Relaxed surfaces of AuCu3I4 (P-43m)

Miller indices refer to the conventional cell with roughly a = 6.1 Å. A slab's termination, or an adsorbate's site, needn't be the most stable one. Unless it was free, the lattice is the bulk crystal's, which may come from another functional.

A (110) slab (3 Au, 9 Cu and 12 I atoms), relaxed in r2SCAN+rVV10 with the first 8 atoms held:
24
Lattice="6.089 0 0 0 8.6111 0 0 0 25.142" pbc="T T F"
I 1.592 4.306 11.446
Cu 3.044 2.153 11.544
Cu 3.044 6.458 11.544
I 1.592 0 11.642
Cu 0 0 13.696
I 4.497 2.055 13.696
Au 0 4.306 13.696
I 4.497 6.556 13.696
I 1.863 0 6.545
I 1.459 4.306 7.285
Cu 2.525 2.089 8.006
Cu 2.525 6.522 8.006
Au 1.118 0 9.053
Cu 6.001 4.306 9.379
I 4.619 2.104 9.461
I 4.619 6.507 9.461
I 1.439 0 15.809
I 1.883 4.306 15.81
Cu 3.165 1.95 15.969
Cu 3.165 6.661 15.969
Cu 5.486 4.306 16.339
Au 4.49 0 17.122
I 4.738 2.461 18.015
I 4.738 6.15 18.015

A (211) slab (5 Au, 15 Cu and 20 I atoms), relaxed in r2SCAN+rVV10 with the first 12 atoms held:
40
Lattice="8.6111 0 0 0 10.5464 0 0 0 26.7657" pbc="T T F"
I 2.055 2.597 12.112
I 6.556 2.597 12.112
Cu 2.153 0 12.168
Cu 6.458 0 12.168
Cu 0 3.515 13.411
Au 4.306 3.515 13.411
I 4.306 6.272 13.411
I 0 6.112 13.525
I 2.251 9.627 14.597
I 6.36 9.627 14.597
Cu 2.153 7.031 14.654
Cu 6.458 7.031 14.654
I 1.464 9.465 6.872
I 4.291 2.454 8.335
I 8.423 2.613 8.32
Cu 0.462 0.239 8.886
Au 3.071 10.487 8.89
Cu 1.379 8.364 9.19
Cu 2.047 2.458 9.525
I 2.449 6.036 9.457
I 6.356 6.011 9.512
Cu 6.313 3.409 9.67
Au 0.114 6.456 10.709
Cu 4.397 6.864 10.922
I 4.332 9.524 11.088
I 8.584 9.615 11.113
I 8.409 2.406 15.735
I 4.117 2.376 15.997
Cu 6.283 3.728 16.137
Cu 4.35 10.203 16.091
Au 0.491 9.734 16.555
I 1.897 5.717 16.987
I 6.241 6.067 17.067
Au 3.442 7.848 17.133
Cu 1.86 2.682 17.26
Cu 8.501 7.224 17.438
I 4.156 9.898 18.642
Cu 1.761 0.339 18.65
I 8.277 9.27 18.995
I 1.518 2.595 19.725

A (310) slab (6 Au, 18 Cu and 24 I atoms), relaxed in r2SCAN+rVV10 with the first 24 atoms held:
48
Lattice="6.089 0 0 0 19.255 0 0 0 28.7213" pbc="T T F"
I 4.497 19.167 11.91
Cu 3.044 4.814 11.954
I 4.497 9.715 11.998
Cu 3.044 14.441 11.954
I 1.592 16.411 12.829
Au 0 1.926 12.917
Cu 0 11.553 12.917
I 1.592 6.695 13.004
I 4.497 13.391 13.835
I 4.497 3.939 13.923
Cu 3.044 8.665 13.879
Cu 3.044 18.292 13.879
Cu 0 5.777 14.842
I 1.592 10.634 14.754
Au 0 15.404 14.842
I 1.592 0.919 14.93
Cu 3.044 2.888 15.805
I 4.497 7.614 15.761
Cu 3.044 12.516 15.805
I 4.497 17.417 15.849
I 1.592 4.858 16.68
Cu 0 0 16.768
Au 0 9.628 16.768
I 1.592 14.397 16.855
I 3.844 2.262 7.62
Au 5.655 0.713 8.669
I 1.501 18.321 9.153
Cu 5.309 3.098 9.731
I 4.401 5.503 9.84
I 4.105 15.692 9.808
Cu 3.283 1.074 9.936
Au 0.009 14.233 10.512
I 1.555 2.905 10.859
Cu 6.048 17.055 10.91
I 1.69 12.363 11.045
Au 5.412 7.222 11.585
Cu 2.387 7.21 17.113
I 4.668 2.043 17.681
I 4.514 11.714 17.775
Cu 3.559 19.066 17.791
Cu 3.06 16.517 17.868
Cu 0.145 13.526 18.834
I 1.378 18.25 18.761
I 1.569 8.726 18.922
Cu 2.388 11.159 19.042
Cu 2.641 13.693 19.36
I 4.523 15.359 19.669
I 1.176 12.374 20.926

A (331) slab (8 Au, 24 Cu and 32 I atoms), relaxed in r2SCAN+rVV10 with the first 27 atoms held:
64
Lattice="8.6111 0 0 4.3056 18.7675 0 0 0 24.4872" pbc="T T F"
I 2.251 2.402 9.998
I 6.36 2.402 9.998
I 4.306 11.898 10.125
Cu 4.306 3.951 10.363
Au 8.611 3.951 10.363
Cu 6.458 13.335 10.363
Cu 10.764 13.335 10.363
I 8.611 17.87 11.331
I 2.251 8.328 11.394
I 6.36 8.328 11.394
I 4.306 17.825 11.522
Cu 2.153 0.494 11.76
Cu 6.458 0.494 11.76
Cu 4.306 9.878 11.76
Au 8.611 9.878 11.76
I 4.306 5.029 12.728
I 6.36 14.255 12.791
I 10.862 14.255 12.791
I 8.611 4.984 12.919
Cu 2.153 6.42 13.156
Cu 6.458 6.42 13.156
Cu 4.306 15.804 13.156
Au 8.611 15.804 13.156
I 4.306 10.955 14.125
I 2.055 1.414 14.188
I 6.556 1.414 14.188
I 8.611 10.91 14.316
I 8.62 0.426 6.769
I 6.571 9.399 7.096
I 10.693 9.384 7.088
I 8.622 18.612 7.25
Cu 2.048 0.402 8.306
Cu 6.585 0.409 8.306
Cu 8.639 10.118 8.298
I 4.318 5.791 8.585
I 8.626 6.132 8.657
Au 4.325 9.252 8.7
I 6.421 15.306 8.687
I 10.796 15.329 8.727
Au 4.323 17.344 8.747
Cu 6.312 7.468 8.823
Cu 2.329 7.479 8.851
Cu 8.595 16.658 8.947
I 8.614 11.99 9.983
Cu 8.162 8.258 13.918
Au 3.734 8.242 14.458
Cu 7.045 17.591 14.473
Cu 10.725 12.441 14.603
Cu 8.638 3.02 14.663
Cu 6.451 12.42 14.673
Cu 11.361 17.763 14.702
Au 3.799 3.59 14.933
Cu 9.265 14.481 15.386
I 10.091 7.336 15.63
I 6.146 7.37 15.575
I 4.845 16.702 15.555
I 9.153 17.035 15.853
Cu 1.578 4.738 16.021
Cu 5.792 4.89 16.261
Au 4.792 13.552 16.436
I 7.327 13.491 16.945
I 8.011 3.826 17.037
I 10.923 13.219 17.055
I 3.69 4.133 17.549

A (210) slab (8 Au, 24 Cu and 32 I atoms), relaxed in r2SCAN+rVV10 with the first 24 atoms held:
64
Lattice="12.1779 0 0 0 13.6154 0 0 0 25.1723" pbc="T T F"
I 4.497 4.858 10.575
I 10.586 4.858 10.575
Cu 3.044 0 11.225
Cu 9.133 0 11.225
Cu 0 6.808 11.225
Cu 6.089 6.808 11.225
I 4.497 8.757 11.874
I 10.586 8.757 11.874
I 1.592 2.011 11.998
I 7.681 2.011 11.998
Cu 3.044 4.085 12.586
Cu 9.133 4.085 12.586
Au 0 10.892 12.586
Au 6.089 10.892 12.586
I 1.592 6.158 13.174
I 7.681 6.158 13.174
I 4.497 13.028 13.298
I 10.586 13.028 13.298
Cu 0 1.362 13.948
Cu 6.089 1.362 13.948
Cu 3.044 8.169 13.948
Cu 9.133 8.169 13.948
I 4.497 3.311 14.597
I 10.586 3.311 14.597
I 1.441 3.475 7.175
I 7.629 3.837 7.178
I 4.543 10.308 7.623
I 10.364 10.508 7.595
Au 11.754 8.603 8.698
Cu 2.752 2.144 8.85
Cu 8.55 5.279 9.074
I 10.591 0.796 9.221
I 7.497 7.583 9.188
Cu 11.59 12.103 9.157
Cu 2.33 4.669 9.252
I 1.72 7.278 9.312
I 4.732 0.739 9.37
Cu 5.41 11.79 9.444
Au 7.307 2.982 9.597
Au 0.4 2.868 9.698
Cu 9.313 9.348 9.707
Cu 3.55 9.986 9.868
I 1.585 11.628 10.406
I 7.758 11.566 10.464
I 1.669 10.218 14.708
I 7.674 10.157 14.766
Cu 9.638 11.798 15.304
Au 6.489 5.302 15.474
Cu 3.224 12.436 15.465
Au 1.218 5.187 15.576
Cu 11.499 9.995 15.728
I 10.821 7.43 15.803
I 7.809 0.891 15.86
Cu 8.419 3.5 15.921
I 1.409 0.587 15.985
I 4.502 7.373 15.951
Cu 5.501 9.682 16.016
Cu 2.461 2.89 16.098
Cu 8.841 6.025 16.322
Au 5.665 13.181 16.475
I 10.632 11.477 17.549
I 4.275 11.277 17.577
I 1.54 4.332 17.994
I 7.53 4.694 17.997

A (311) slab (12 Au, 36 Cu and 48 I atoms), relaxed in r2SCAN+rVV10 with the first 40 atoms held:
96
Lattice="14.9149 0 0 -4.9716 16.489 0 0 0 25.2954" pbc="T T F"
I 12.429 1.396 10.644
I 11.129 5.707 10.644
I 9.943 9.641 10.644
I 8.644 13.951 10.644
I 5.085 1.533 10.728
I 2.599 9.778 10.728
I 3.672 5.604 10.812
I 1.186 13.849 10.812
Cu 4.972 3.748 12.084
Au 12.429 3.748 12.084
Cu 3.729 7.87 12.084
Cu 11.186 7.87 12.084
Cu 2.486 11.992 12.084
Au 9.943 11.992 12.084
Cu 1.243 16.114 12.084
Cu 8.7 16.114 12.084
I 8.644 0.46 12.48
I 7.457 4.394 12.48
I 6.158 8.705 12.48
I 4.972 12.639 12.48
I 1.186 0.358 12.648
I 0.113 4.531 12.564
I -1.3 8.602 12.648
I -2.372 12.776 12.564
Cu 1.243 2.623 13.92
Cu 8.7 2.623 13.92
Cu 0 6.746 13.92
Au 7.457 6.746 13.92
Cu -1.243 10.868 13.92
Cu 6.215 10.868 13.92
Cu -2.486 14.99 13.92
Au 4.972 14.99 13.92
I 3.672 3.458 14.316
I 2.486 7.392 14.316
I 1.186 11.703 14.316
I 0 15.637 14.316
I 10.057 7.529 14.4
I 7.571 15.774 14.4
I 11.129 3.356 14.484
I 8.644 11.6 14.484
I 8.791 16.224 6.799
I 0.109 6.325 8.381
I 5.511 15.176 8.394
I 8.065 6.939 8.471
I -0.818 10.763 8.581
I -2.497 14.459 8.555
I 1.447 2.592 8.722
I 8.861 2.699 8.671
I 6.267 10.898 8.715
Cu 9.902 15.042 8.699
Cu 14.287 1.095 8.866
Au 5.909 6.216 9.675
Au 3.475 14.25 9.666
Au 1.722 0.121 10
Cu 6.891 8.759 10.017
Cu 9.916 0.668 10.062
Cu 8.289 4.815 10.068
Au -0.679 8.166 10.108
Cu -2.607 9.997 10.069
Cu 4.25 11.613 10.125
Cu -1.928 12.493 10.089
Cu 6.122 13.219 10.095
Cu 7.525 1.28 10.249
Cu 1.063 4.641 10.17
Cu -1.255 5.54 10.439
Au 5.552 1.698 15.049
Cu 10.526 5.452 15.845
Cu 9.056 9.449 15.793
Cu 12.522 1.464 15.921
Cu 3.402 5.607 15.94
I 4.787 10.388 16.02
Cu 0.978 13.765 15.972
Cu 8.78 13.931 15.951
I -1.338 6.349 16.104
I -2.561 10.398 16.115
Cu 9.562 16.345 16.101
I 0.047 2.341 16.175
I -3.615 14.514 16.198
I 7.763 2.287 16.34
I 6.03 6.307 16.267
I 3.589 14.463 16.265
Au 1.364 10.232 16.482
Cu 9.448 0.295 16.71
Cu 8.106 4.916 16.703
Cu 6.681 8.794 16.655
Cu 5.501 12.722 16.66
Cu -0.783 8.736 16.919
Au 0.956 5.506 17.029
Au -0.996 12.252 17.092
I 7.425 13.476 18.012
I 11.334 1.072 18.099
I 8.569 9.284 18.203
I 3.04 4.68 18.314
I 10.006 5.298 18.258
I 0.223 14.117 18.396
I 1.052 8.914 18.68

A (221) slab (6 Au, 18 Cu and 24 I atoms), relaxed in r2SCAN+rVV10 with the first 19 atoms held:
48
Lattice="8.6111 0 0 4.3056 12.9167 0 0 0 26.0199" pbc="T T F"
Cu 4.306 2.87 10.761
Au 8.611 2.87 10.761
I 8.611 10.862 11.199
I 4.306 10.797 11.384
Cu 6.458 12.199 11.776
Cu 10.764 12.199 11.776
I 6.36 7.11 12.26
I 10.862 7.11 12.26
Cu 4.306 8.611 12.791
Au 8.611 8.611 12.791
I 4.306 3.686 13.229
I 8.611 3.621 13.414
Cu 2.153 5.023 13.806
Cu 6.458 5.023 13.806
I 6.36 12.851 14.29
I 10.862 12.851 14.29
Au 4.306 1.435 14.821
Cu 8.611 1.435 14.821
I 4.306 9.427 15.259
I 4.306 12.802 6.861
I 8.611 12.109 7.164
I 6.429 8.679 8.312
I 10.793 8.679 8.312
Cu 6.354 12.415 8.33
Cu 10.868 12.415 8.33
Au 4.306 10.597 8.462
Cu 8.611 10.019 8.68
I 8.611 5.187 9.244
I 4.306 4.989 9.275
Cu 2.211 6.477 9.64
Cu 6.4 6.477 9.64
I 2.245 1.335 10.248
I 6.366 1.335 10.248
Au 4.306 6.476 14.749
Cu 8.611 7.065 14.922
I 8.611 9.616 15.522
Cu 6.334 10.898 16.035
Cu 10.888 10.898 16.035
I 6.624 6.057 16.324
I 10.599 6.057 16.324
Cu 2.061 3.524 16.435
Cu 6.55 3.524 16.435
Cu 4.306 0.189 17.172
I 8.611 2.3 17.28
I 4.306 2.741 17.448
Au 4.306 11.833 17.411
I 6.745 11.842 18.457
I 10.477 11.842 18.457
